Relaxed structures from a DFT study of an O vacancy near the interface of amorphous Al2O3 on β-Ga2O3(-201)

They can include metastable forms and reference structures, such as a clean host or a free molecule. Learned potentials proposed many of the starting structures, and made any amorphous part.

A periodic cell (Al96Ga120O323, charge +2), relaxed in HSE06:
539
Lattice="10.9108 10.5813 0 -10.2616 10.5813 0 0 0 25.3893" pbc="T T T"
Al 0.52 9.939 0.042
Al 0.796 20.512 0.03
Ga 5.989 8.672 0.106
Ga 3.7 6.648 0.241
Ga -4.645 8.708 0.225
Ga 4.005 17.21 0.238
Ga -0.705 2.242 0.35
Ga 8.159 10.721 0.408
Ga -0.343 12.831 0.352
Ga 2.023 14.805 0.449
Ga 1.721 4.207 0.492
Ga -2.371 10.721 0.493
O -5.094 6.921 0.696
O 3.404 4.843 0.827
O 5.471 6.931 0.77
O 3.713 15.421 0.823
O -2.941 9.044 1.002
O 7.626 9.062 1.009
O 1 2.639 1.074
O 0.432 5.485 1.096
O 4.791 9.952 1.1
O 1.328 13.245 1.097
O 0.749 16.096 1.08
O -2.166 6.123 1.156
O -5.839 9.919 1.165
O -0.626 11.042 1.184
O 9.924 11.039 1.166
O -6.329 12.488 1.21
O 4.229 12.487 1.245
O -4.066 14.575 1.171
O 6.55 14.599 1.16
O -1.848 16.695 1.159
O 2.636 7.688 1.301
O -0.07 8.483 1.319
O -8.731 10.421 1.322
O 1.875 10.421 1.329
O -3.571 12.016 1.263
O 6.99 12.015 1.257
O -1.495 13.95 1.345
O 2.951 18.259 1.293
O 0.242 19.068 1.314
O -1.756 3.388 1.408
Ga -4.115 5.868 2.011
Ga -3.8 16.464 2.022
Ga -5.898 14.342 2.099
Ga 4.675 14.33 2.094
Ga -1.869 8.005 2.196
Ga -7.39 9.26 2.199
Ga 3.247 9.274 2.168
Ga -8.196 12.165 2.247
Ga 2.421 12.176 2.248
Ga -1.561 18.607 2.185
Ga 1.065 7.189 2.268
Ga 1.37 17.756 2.252
Ga -5.206 11.367 2.43
Ga 5.408 11.371 2.425
Ga -1.195 4.938 2.503
Ga -2.991 13.476 2.516
Ga 7.608 13.475 2.482
Ga -0.886 15.526 2.472
Ga 0.281 10.096 2.645
Ga 0.582 20.683 2.626
O 2.763 3.21 3.13
O 4.951 5.312 3.128
O -3.474 7.365 3.115
O 7.129 7.358 3.14
O 5.266 15.904 3.094
O 3.092 13.792 3.161
O -0.685 6.71 3.268
O -6.95 10.983 3.306
O 3.656 10.961 3.303
O -4.754 13.091 3.343
O 5.841 13.107 3.335
O -0.363 17.292 3.26
O -2.911 4.636 3.361
O 2.092 6.02 3.434
O -6.29 8.171 3.421
O 4.308 8.18 3.418
O 1.496 8.822 3.424
O 9.26 9.448 3.446
O -1.329 9.453 3.434
O -2.585 15.207 3.36
O 2.406 16.601 3.429
O 1.822 19.411 3.411
O 0.62 1.068 3.485
O -4.117 10.245 3.491
O 6.472 10.246 3.504
O 0.961 11.653 3.487
O 0.258 14.491 3.54
O -0.048 3.913 3.571
O -1.918 12.334 3.592
O 8.661 12.341 3.596
Ga 3.798 6.495 3.969
Ga -4.594 8.529 4.018
Ga 6.003 8.531 4.02
Ga 4.114 17.065 3.967
Ga 1.673 4.349 4.075
Ga 1.978 14.933 4.067
Ga -0.573 2.257 4.162
Ga -2.463 10.677 4.164
Ga 8.127 10.681 4.162
Ga -0.24 12.835 4.161
Ga -0.825 6.877 5.147
Ga -0.501 17.46 5.136
Ga -3.021 4.761 5.217
Ga -7.065 11.101 5.171
Ga 3.527 11.097 5.165
Ga -4.877 13.221 5.21
Ga 5.709 13.223 5.199
Ga -2.692 15.346 5.218
Ga 1.388 8.952 5.267
Ga 1.71 19.533 5.257
O -1.313 5.198 5.719
O 0.858 7.273 5.738
O -7.511 9.426 5.741
O 3.076 9.425 5.748
O -5.358 11.529 5.711
O 5.23 11.533 5.708
O -3.177 13.655 5.74
O 7.407 13.655 5.743
O -0.986 15.78 5.715
O 1.183 17.855 5.733
O 1.506 4.481 5.934
O -4.172 5.956 5.946
O 3.678 6.599 5.868
O -4.715 8.703 5.894
O 5.874 8.7 5.899
O 4.555 14.417 5.943
O 1.82 15.06 5.928
O 3.998 17.178 5.865
O -0.709 2.384 6.004
O -1.973 8.053 5.951
O 0.211 10.165 5.991
O -2.572 10.837 5.997
O 8.019 10.833 5.999
O -8.195 12.292 5.975
O 2.393 12.29 5.971
O -0.386 12.968 6
O -6.029 14.414 5.951
O -3.841 16.535 5.958
O -1.644 18.629 5.958
O 0.539 20.741 5.993
Ga 4.859 5.38 6.949
Ga -6.486 8.348 6.942
Ga 4.105 8.349 6.947
Ga 5.178 15.959 6.945
Ga 0.504 1.132 6.996
Ga 2.681 3.25 6.981
Ga -0.297 4.139 6.992
Ga 1.904 6.23 6.955
Ga -3.535 7.488 6.958
Ga 7.059 7.487 6.967
Ga -1.355 9.592 6.991
Ga 9.236 9.585 6.994
Ga -4.329 10.481 6.98
Ga 6.26 10.481 6.977
Ga 0.831 11.719 6.993
Ga -2.154 12.611 7.021
Ga 8.431 12.606 7.019
Ga 3.006 13.832 6.973
Ga 0.03 14.724 6.992
Ga 2.225 16.811 6.957
O 2.521 7.783 7.947
O 2.848 18.365 7.945
O 0.918 2.904 7.996
O -1.864 3.578 8.001
O 3.106 5.024 7.984
O 0.345 5.666 7.992
O -5.31 7.126 7.973
O 5.277 7.123 7.981
O -3.13 9.232 7.992
O 7.458 9.227 7.996
O -5.874 9.894 7.97
O 4.713 9.897 7.968
O -0.952 11.365 8.01
O 9.64 11.358 8.009
O -3.721 12.033 8
O 6.866 12.029 7.997
O 1.24 13.486 7.995
O -1.537 14.161 8.008
O 3.427 15.605 7.984
O 0.67 16.246 7.996
O -2.506 6.422 8.21
O -0.317 8.526 8.214
O -8.716 10.643 8.222
O 1.869 10.648 8.217
O -6.536 12.771 8.216
O 4.049 12.771 8.206
O -4.368 14.901 8.222
O 6.216 14.899 8.209
O -2.175 17.003 8.225
O 0.012 19.102 8.225
Ga -3.015 4.762 8.802
Ga -0.816 6.854 8.774
Ga 1.379 8.966 8.762
Ga -7.021 11.087 8.764
Ga 3.566 11.089 8.762
Ga -4.858 13.229 8.799
Ga 5.726 13.227 8.79
Ga -2.686 15.344 8.815
Ga -0.482 17.43 8.798
Ga 1.709 19.54 8.774
Ga 2.977 5.151 9.844
Ga -5.419 7.248 9.84
Ga 5.166 7.252 9.848
Ga 0.778 3.044 9.854
Ga -3.244 9.365 9.855
Ga 7.346 9.355 9.86
Ga -1.075 11.5 9.868
Ga 9.516 11.485 9.865
Ga 1.109 13.629 9.855
Ga 3.301 15.73 9.854
O 0.301 1.358 10.406
O 2.48 3.474 10.405
O 4.661 5.588 10.441
O -3.734 7.689 10.419
O 6.854 7.679 10.43
O -1.557 9.816 10.414
O 9.034 9.802 10.417
O 0.622 11.946 10.405
O 2.809 14.052 10.4
O 4.991 16.167 10.427
O -0.41 4.236 10.592
O -0.934 7.003 10.64
O -6.578 8.433 10.623
O 4.001 8.453 10.598
O 1.246 9.099 10.62
O -4.399 10.571 10.623
O 6.184 10.562 10.616
O -7.136 11.216 10.624
O 3.443 11.224 10.621
O 8.35 12.682 10.63
O -0.052 14.817 10.64
O 1.585 19.668 10.633
O -3.134 4.894 10.667
O 1.83 6.33 10.674
O -2.231 12.695 10.657
O 5.614 13.349 10.653
O -4.973 13.355 10.665
O -2.798 15.468 10.684
O 2.152 16.915 10.668
O -0.595 17.567 10.663
Ga -1.945 3.652 11.64
Ga 0.206 5.772 11.628
Ga 2.442 7.905 11.627
Ga -5.946 9.976 11.621
Ga 4.635 9.986 11.62
Ga -8.914 10.854 11.62
Ga 1.669 10.875 11.624
Ga 6.794 12.104 11.641
Ga -2.723 6.64 11.709
Ga -0.516 8.748 11.66
Ga -3.787 12.108 11.66
Ga -6.737 12.985 11.654
Ga 3.85 12.994 11.657
Ga -1.6 14.242 11.673
Ga -4.57 15.108 11.714
Ga 6.012 15.112 11.708
Ga 0.58 16.345 11.683
Ga -2.381 17.21 11.718
Ga 2.778 18.449 11.659
Ga -0.183 19.311 11.666
O 0.107 10.299 12.621
O -8.289 12.392 12.622
O 2.3 12.4 12.632
O 0.434 20.87 12.616
O 4.093 3.975 12.668
O -4.283 6.076 12.703
O -2.076 8.185 12.659
O -7.709 9.612 12.665
O 2.865 9.628 12.656
O -5.534 11.763 12.718
O 5.048 11.756 12.713
O 7.244 13.882 12.735
O 4.44 14.542 12.656
O -3.953 16.642 12.719
O -1.747 18.756 12.664
O -0.904 2.578 12.822
O 1.207 4.667 12.779
O -1.501 5.429 12.752
O 0.668 7.553 12.766
O 5.667 8.911 12.839
O 7.827 11.027 12.841
O -3.362 13.89 12.771
O -1.154 16.001 12.777
O 1.005 18.121 12.784
O 3.455 6.894 12.908
O -4.915 8.924 12.855
O -2.755 11.038 12.863
O -0.56 13.17 12.852
O 1.612 15.265 12.86
O 3.778 17.431 12.959
Ga 2.866 5.213 13.254
Ga 9.527 11.477 13.335
Ga 0.792 2.99 13.36
Ga -3.228 9.359 13.429
Ga 7.352 9.351 13.409
Ga -1.053 11.489 13.358
Ga 1.14 13.587 13.393
Ga -5.438 7.28 13.473
Ga 5.152 7.271 13.469
Ga 3.283 15.732 13.451
Al -7.793 9.723 14.429
Al 2.787 9.741 14.423
Al -5.592 11.786 14.512
Al 4.987 11.794 14.514
Al 7.21 13.958 14.53
Al -1.477 5.514 14.567
Al 0.538 7.678 14.568
Al -3.391 13.965 14.572
Al -1.131 16.081 14.597
Al 0.888 18.221 14.595
O 4.443 10.154 14.938
O -6.147 10.165 14.963
O -3.982 12.347 15.034
O 6.616 12.339 15.002
O -2.04 3.89 15.075
O 2.7 5.1 15.065
O 0.141 6.019 15.098
O 2.146 8.249 15.145
O -8.977 10.805 15.132
O -1.735 14.471 15.083
O 0.506 16.56 15.119
O 0.721 2.89 15.187
O 1.617 10.823 15.153
O -1.175 11.566 15.197
O 9.406 11.558 15.175
O 1.059 13.485 15.222
O 5.991 15.107 15.207
O 2.49 18.816 15.16
O -2.585 6.689 15.321
O -5.249 7.384 15.324
O 5.316 7.36 15.319
O -3.325 9.504 15.276
O 7.258 9.478 15.255
O -6.766 12.904 15.305
O -4.665 15.091 15.3
O 3.2 15.619 15.26
O -2.259 17.251 15.336
O -0.609 8.774 15.402
O 3.847 12.885 15.366
O -0.277 19.33 15.396
Al 3.893 4.012 15.76
Al -4.162 6.065 15.908
Al -8.434 12.269 15.978
Al 2.178 12.288 16.02
Al -3.832 16.685 15.994
Al 7.632 11.249 16.103
Al -2.945 11.27 16.143
Al 4.384 14.475 16.1
Al -0.937 2.726 16.183
Al -5.014 9.062 16.178
Al 5.553 9.056 16.156
Al 10.49 10.349 16.162
Al -0.073 10.366 16.172
Al -0.604 13.318 16.205
Al 1.325 5.24 16.363
Al -2.125 8.301 16.428
Al 8.463 8.285 16.41
Al 1.697 15.75 16.442
Al 2.335 8.334 16.945
O 8.312 12.846 17.047
Al 2.659 18.905 16.961
O 0.114 1.379 17.103
O -4.622 10.723 17.09
O 5.974 10.689 17.065
O 0.445 11.955 17.133
O -2.255 12.858 17.055
O 0.014 4.175 17.181
O 8.722 10.205 17.225
O 0.239 14.761 17.188
O 2.941 4.326 17.267
O 1.513 6.795 17.332
O 6.746 8.03 17.325
O 3.947 9.047 17.253
O -6.642 9.059 17.274
O -1.854 10.207 17.253
O 1.833 17.378 17.344
O -3.682 5.269 17.396
O -3.824 8.1 17.359
O 2.997 14.785 17.44
O -3.324 15.779 17.417
O 1.358 20.05 17.447
O 1.033 9.456 17.467
O -7.658 11.634 17.531
O 2.93 11.608 17.554
O -1.275 7.199 17.723
O 5.429 14.094 17.661
O -0.947 17.774 17.707
Al -6.18 10.727 17.907
Al 4.422 10.721 17.919
Al 7.308 13.992 18.06
Al -3.115 13.932 18.207
Al -9.192 11.017 18.273
Al 1.404 11.006 18.305
Al -2.405 5.967 18.355
O -4.949 13.922 18.351
Al -2.046 16.527 18.355
Al 3.849 4.209 18.718
Al 0.348 7.418 18.692
Al 4.165 14.72 18.721
Al 0.661 18.007 18.683
Al 8.131 11.125 18.806
Al -0.352 4.136 18.899
O -2.097 4.281 18.923
Al -2.358 11.035 18.866
Al 0.023 14.7 18.924
O -1.732 14.862 19.029
Al -3.933 8.283 19.124
Al 6.654 8.275 19.099
O 6.978 12.514 19.16
O -3.374 12.415 19.32
O 0.157 5.751 19.571
O 2.14 7.894 19.626
O 4.544 16.178 19.643
O 0.493 16.337 19.564
O 2.455 18.522 19.605
O 4.25 5.603 19.699
O -3.128 6.792 19.746
O -5.645 8.42 19.713
O 4.957 8.382 19.699
O -2.956 9.576 19.748
O 7.57 9.633 19.69
O 4.717 11.052 19.664
O -5.849 11.152 19.685
O -2.768 17.384 19.72
O 0.419 2.899 19.878
O -9.075 10.778 19.944
O -0.992 11.194 19.896
O 9.483 11.262 19.876
Al -5.033 12.856 19.852
O 0.831 13.452 19.865
O 0.06 19.167 19.92
O -0.23 8.555 19.953
O 1.562 10.737 19.973
O -6.894 13.647 19.962
O 3.849 13.558 20.015
Al -6.951 7.213 20.073
Al 3.659 7.228 20.116
Al 5.572 12.667 20.274
Al 1.881 3.115 20.835
Al 4.455 9.746 20.8
Al -6.175 9.791 20.773
Al 2.298 13.658 20.829
Al 1.57 19.703 20.833
Al -0.063 1.282 20.895
Al 1.292 9.091 20.854
Al -1.444 9.585 20.886
Al 9.074 9.607 20.855
Al 0.338 11.839 20.93
O 6.173 14.324 20.981
O -4.596 14.027 21.215
Al 0.33 5.848 21.322
Al 5.364 15.886 21.331
Al 0.689 16.414 21.31
Al 4.986 5.318 21.367
Al -2.601 6.495 21.412
Al -2.245 17.065 21.387
O 1.666 4.686 21.725
O 2.013 15.24 21.687
O -1.345 5.246 21.849
O -6.506 6.877 21.76
O 4.133 6.908 21.794
O 2.962 9.424 21.772
O -7.654 9.466 21.753
O -0.982 15.819 21.848
O -1.881 8.011 21.949
O -1.601 18.601 21.915
O 0.36 20.825 21.905
O 1.575 1.848 21.959
O 0.938 7.331 22.035
O 0.056 10.23 21.951
O 5.761 12.069 21.969
O 1.931 12.409 21.964
O 1.265 17.914 22.004
O -4.185 6.287 22.128
O 5.584 9.324 22.081
O -5.083 9.388 22.083
O -3.83 16.741 22.053
O -1.085 2.201 22.238
O 8.17 10.537 22.314
O -2.43 10.58 22.324
O -0.731 12.791 22.255
Al 6.516 10.661 22.748
Al -5.202 7.647 22.773
Al 5.52 7.646 22.82
Al 5.956 13.727 22.768
O 4.638 15.011 22.767
Al -1.681 3.724 22.906
O 4.337 4.595 22.924
Al -1.275 14.331 22.933
Al -4.563 14.031 22.986
Al -3.808 9.954 23.091
Al 2.639 4.777 23.223
Al -0.965 11.234 23.231
Al 9.608 11.216 23.211
Al 2.994 15.332 23.185
O -3.373 3.711 23.505
Al -7.472 9.438 23.546
Al 3.154 9.412 23.561
O -2.952 14.388 23.633
Al 1.73 1.731 23.679
Al -1.795 8.227 23.698
Al 2.101 12.295 23.688
Al 1.336 17.957 23.735
Al -1.609 18.865 23.664
Al 1.045 7.371 23.763
O -3.604 8.253 23.85
O 6.945 7.936 23.972
O -7.178 11.143 24.074
O 3.418 11.112 24.104
O 2.1 3.401 24.175
O -6.288 8.191 24.161
O 4.313 8.164 24.188
O 2.421 13.98 24.163
O 2.564 16.725 24.214
O -0.364 17.615 24.236
O 2.229 6.146 24.258
O -0.651 6.984 24.271
O 1.578 8.954 24.277
O -4.87 12.94 24.306
O 1.88 19.54 24.263
O 0.25 1.018 24.356
O -0.803 4.117 24.409
O -1.114 9.704 24.401
O 9.438 9.716 24.392
O 0.603 11.605 24.373
O 5.62 12.995 24.406
O -0.399 14.723 24.428
O 6.233 10.492 24.501
O -4.404 10.487 24.624
O -1.956 12.205 24.679
O 8.598 12.246 24.676
Al -5.761 11.586 25.122
Al 4.85 11.547 25.157
Al -3.325 13.414 25.231
Al 7.163 13.454 25.155
Al -0.956 5.598 25.332
Al -0.641 16.238 25.303
